Relaxed crystal structures

KMnVO4 (I-4), relaxed in r2SCAN+U:
{"group": "I-4", "cell": {"a": 5.709, "c": 7.424}, "sites": [["K", "2d", 0, 0.5, 0.75], ["Mn", "2a", 0, 0, 0], ["V", "2c", 0, 0.5, 0.25], ["O", "8g", 0.127, 0.2875, 0.1186]]}

KMnVO4 (I-4), relaxed in r2SCAN+U:
{"group": "I-4", "cell": {"a": 5.658, "c": 8.185}, "sites": [["K", "2b", 0, 0, 0.5], ["Mn", "2a", 0, 0, 0], ["V", "2c", 0, 0.5, 0.25], ["O", "8g", 0.1145, 0.2782, 0.1315]]}

KMnVO4 (Pc), relaxed in r2SCAN+U:
{"group": "Pn", "cell": {"a": 8.03, "b": 5.752, "c": 5.705, "beta": 90.29}, "sites": [["K", "2a", 0.125, 0.2198, 0.47], ["Mn", "2a", 0.1272, 0.7878, -0.0175], ["V", "2a", 0.3763, 0.2927, -0.0169], ["O", "2a", 0.2106, 0.1142, 0.9228], ["O", "2a", 0.3207, 0.5749, 0.9266], ["O", "2a", 0.0453, 0.7791, 0.3157], ["O", "2a", 0.4289, 0.2622, 0.2728]]}

KMnVO4 (P21/c), relaxed in r2SCAN+U:
{"group": "P2_1/n", "cell": {"a": 5.753, "b": 8.388, "c": 9.466, "beta": 91.58}, "sites": [["K", "4e", 0.2711, -0.0059, 0.7394], ["Mn", "4e", 0.2244, 0.2159, 0.0833], ["V", "4e", 0.2198, 0.2798, 0.4306], ["O", "4e", 0.2521, -0.02, 0.0504], ["O", "4e", 0.0767, 0.2402, 0.2721], ["O", "4e", 0.5559, 0.2897, 0.0675], ["O", "4e", -0.0071, 0.3035, 0.9382]]}

KMnVO4 (R3c), relaxed in r2SCAN+U:
{"group": "R3c", "cell": {"a": 15.674, "c": 10.358}, "sites": [["K", "18b", 0.0004, 0.1767, 0], ["Mn", "18b", 0.0029, 0.2148, 0.3317], ["V", "18b", 0.1278, 0.4582, 0.3348], ["O", "18b", 0.0184, 0.3491, 0.3307], ["O", "18b", 0.1002, 0.2208, 0.7448], ["O", "18b", 0.1676, 0.4988, 0.1797], ["O", "18b", 0.2156, 0.443, 0.413]]}

K2Mn3V8O17 (C2), relaxed in r2SCAN+U:
{"group": "C2", "cell": {"a": 10.39, "b": 5.976, "c": 12.336, "beta": 105.71}, "sites": [["K", "4c", 0.1716, 0, 0.5203], ["Mn", "2a", 0, 0.0089, 0], ["Mn", "4c", 0.1421, 0.513, 0.9531], ["V", "4c", 0.0455, 0.5139, 0.6532], ["V", "4c", 0.0845, 0.0127, 0.7877], ["V", "4c", 0.1626, 0.2592, 0.211], ["V", "4c", 0.1633, 0.7666, 0.211], ["O", "2b", 0, 0.5349, 0.5], ["O", "4c", 0.0281, 0.7887, 0.8941], ["O", "4c", 0.0309, 0.232, 0.8926], ["O", "4c", 0.1074, 0.0123, 0.2976], ["O", "4c", 0.1091, 0.5114, 0.2997], ["O", "4c", 0.1407, 0.2557, 0.6903], ["O", "4c", 0.1416, 0.7741, 0.6972], ["O", "4c", 0.2044, 0.0109, 0.1177], ["O", "4c", 0.2185, 0.5134, 0.1242]]}

K2Mn2V9O17 (P1), relaxed in r2SCAN+U:
{"group": "P1", "cell": {"a": 5.989, "b": 5.967, "c": 12.359, "alpha": 104.06, "beta": 90.42, "gamma": 119.58}, "sites": [["K", "1a", 0, 0, 0], ["K", "1a", 0.3456, 0.6857, 0.041], ["V", "1a", 0.155, 0.3081, 0.5181], ["Mn", "1a", 0.5059, 0.0075, 0.567], ["Mn", "1a", 0.8042, 0.604, 0.472], ["V", "1a", 0.0675, 0.1279, 0.7292], ["V", "1a", 0.0649, 0.6198, 0.7313], ["V", "1a", 0.2454, 0.4874, 0.3067], ["V", "1a", 0.2488, 0.9948, 0.308], ["V", "1a", 0.5565, 0.6203, 0.7303], ["V", "1a", 0.6081, 0.2114, 0.8697], ["V", "1a", 0.7067, 0.4032, 0.1745], ["V", "1a", 0.7526, 0.9896, 0.3088], ["O", "1a", 0.0551, 0.1027, 0.2217], ["O", "1a", 0.0652, 0.5962, 0.2111], ["O", "1a", 0.2561, 0.0232, 0.8223], ["O", "1a", 0.2597, 0.5134, 0.8173], ["O", "1a", 0.356, 0.2474, 0.6278], ["O", "1a", 0.3318, 0.6867, 0.6306], ["O", "1a", 0.4154, 0.3853, 0.4118], ["O", "1a", 0.4431, 0.8793, 0.3954], ["O", "1a", 0.5518, 0.6072, 0.2131], ["O", "1a", 0.5478, 0.0946, 0.222], ["O", "1a", 0.6303, 0.2477, 0.0181], ["O", "1a", 0.7679, 0.5213, 0.8267], ["O", "1a", 0.7586, 0.0099, 0.8194], ["O", "1a", 0.8661, 0.73, 0.6457], ["O", "1a", 0.8959, 0.228, 0.627], ["O", "1a", 0.9748, 0.9244, 0.4084], ["O", "1a", 0.9574, 0.3691, 0.4105]]}

K2Mn2V9O17 (P1), relaxed in r2SCANh:
{"group": "P1", "cell": {"a": 5.968, "b": 5.947, "c": 12.309, "alpha": 103.93, "beta": 90.42, "gamma": 119.64}, "sites": [["K", "1a", 0, 0, 0], ["K", "1a", 0.3448, 0.6863, 0.0405], ["V", "1a", 0.1543, 0.3095, 0.5161], ["Mn", "1a", 0.5052, 0.0089, 0.5653], ["Mn", "1a", 0.8036, 0.606, 0.4704], ["V", "1a", 0.0658, 0.1281, 0.7274], ["V", "1a", 0.0648, 0.6194, 0.7292], ["V", "1a", 0.2446, 0.4906, 0.3054], ["V", "1a", 0.2493, 0.9978, 0.307], ["V", "1a", 0.554, 0.6183, 0.7282], ["V", "1a", 0.6066, 0.21, 0.8687], ["V", "1a", 0.7062, 0.406, 0.174], ["V", "1a", 0.7513, 0.9914, 0.3075], ["O", "1a", 0.0546, 0.1059, 0.2209], ["O", "1a", 0.0667, 0.6008, 0.2105], ["O", "1a", 0.2571, 0.0233, 0.8207], ["O", "1a", 0.2586, 0.5128, 0.8157], ["O", "1a", 0.3546, 0.2473, 0.6267], ["O", "1a", 0.3315, 0.6879, 0.6292], ["O", "1a", 0.4157, 0.3883, 0.411], ["O", "1a", 0.4429, 0.8818, 0.395], ["O", "1a", 0.5508, 0.6112, 0.2122], ["O", "1a", 0.5454, 0.0946, 0.2207], ["O", "1a", 0.6275, 0.2461, 0.0151], ["O", "1a", 0.7646, 0.5165, 0.825], ["O", "1a", 0.7562, 0.0104, 0.8184], ["O", "1a", 0.865, 0.7304, 0.6448], ["O", "1a", 0.8946, 0.2282, 0.6261], ["O", "1a", 0.9744, 0.9272, 0.408], ["O", "1a", 0.9562, 0.3715, 0.4098]]}

K2Mn3V8O17 (P1), relaxed in r2SCAN+U:
{"group": "P1", "cell": {"a": 6.051, "b": 6.005, "c": 12.307, "alpha": 104.09, "beta": 89.88, "gamma": 119.95}, "sites": [["K", "1a", 0, 0, 0], ["K", "1a", 0.3264, 0.681, 0.0385], ["V", "1a", 0.2072, 0.3719, 0.5238], ["Mn", "1a", 0.5522, 0.0669, 0.5658], ["Mn", "1a", 0.853, 0.6713, 0.4742], ["V", "1a", 0.1069, 0.1791, 0.7326], ["V", "1a", 0.1031, 0.6698, 0.7327], ["V", "1a", 0.2857, 0.5501, 0.3149], ["V", "1a", 0.2864, 1.063, 0.3127], ["V", "1a", 0.6006, 0.6764, 0.7331], ["V", "1a", 0.6429, 0.2582, 0.8611], ["V", "1a", 0.7364, 0.4598, 0.1671], ["Mn", "1a", 0.797, 1.0597, 0.3065], ["O", "1a", 0.1172, 0.1774, 0.2219], ["O", "1a", 0.0667, 0.6497, 0.2199], ["O", "1a", 0.2871, 0.0702, 0.8286], ["O", "1a", 0.2994, 0.5653, 0.8187], ["O", "1a", 0.3986, 0.3004, 0.6306], ["O", "1a", 0.3799, 0.7445, 0.631], ["O", "1a", 0.4736, 0.4489, 0.4118], ["O", "1a", 0.4804, 0.9436, 0.3905], ["O", "1a", 0.5832, 0.6407, 0.2078], ["O", "1a", 0.5806, 0.1606, 0.2042], ["O", "1a", 0.7199, 0.3847, 0.021], ["O", "1a", 0.8117, 0.5793, 0.824], ["O", "1a", 0.7992, 0.0569, 0.8265], ["O", "1a", 0.9097, 0.7859, 0.6471], ["O", "1a", 0.9331, 0.2798, 0.6328], ["O", "1a", 1.0371, 1.005, 0.4174], ["O", "1a", 1.0321, 0.4622, 0.4178]]}

K2Mn3V2O9 (P-3m1), relaxed in r2SCAN+U:
{"group": "P-3m1", "cell": {"a": 6.183, "c": 7.104}, "sites": [["K", "2d", "1/3", "2/3", 0.5107], ["Mn", "3e", 0.5, 0, 0], ["V", "2c", 0, 0, 0.2511], ["O", "2d", "1/3", "2/3", 0.1292], ["O", "6i", 0.8466, 0.1534, 0.1864], ["O", "1b", 0, 0, 0.5]]}

K2Mn2V9O17 (P21/m), relaxed in r2SCAN+U:
{"group": "P2_1/m", "cell": {"a": 5.972, "b": 23.56, "c": 5.982, "beta": 119.33}, "sites": [["K", "2e", 0.0915, 0.25, 0.1641], ["K", "2e", 0.3839, 0.25, 0.747], ["Mn", "4f", 0.3323, 0.524, 0.6686], ["V", "2a", 0, 0, 0], ["V", "4f", 0.1662, 0.1059, 0.3252], ["V", "4f", 0.1693, 0.1064, 0.8324], ["V", "4f", 0.3276, 0.606, 0.1729], ["V", "4f", 0.3288, 0.6738, 0.6685], ["O", "2e", 0.613, 0.25, 0.2797], ["O", "4f", 0.0063, 0.1489, 0.9986], ["O", "4f", 0.0147, 0.1558, 0.494], ["O", "4f", 0.1401, 0.5561, 0.3062], ["O", "4f", 0.1596, 0.5547, 0.8649], ["O", "4f", 0.2987, 0.0539, 0.1516], ["O", "4f", 0.3308, 0.0626, 0.6569], ["O", "4f", 0.4971, 0.6535, 0.4931], ["O", "4f", 0.4995, 0.6499, 0.0074]]}
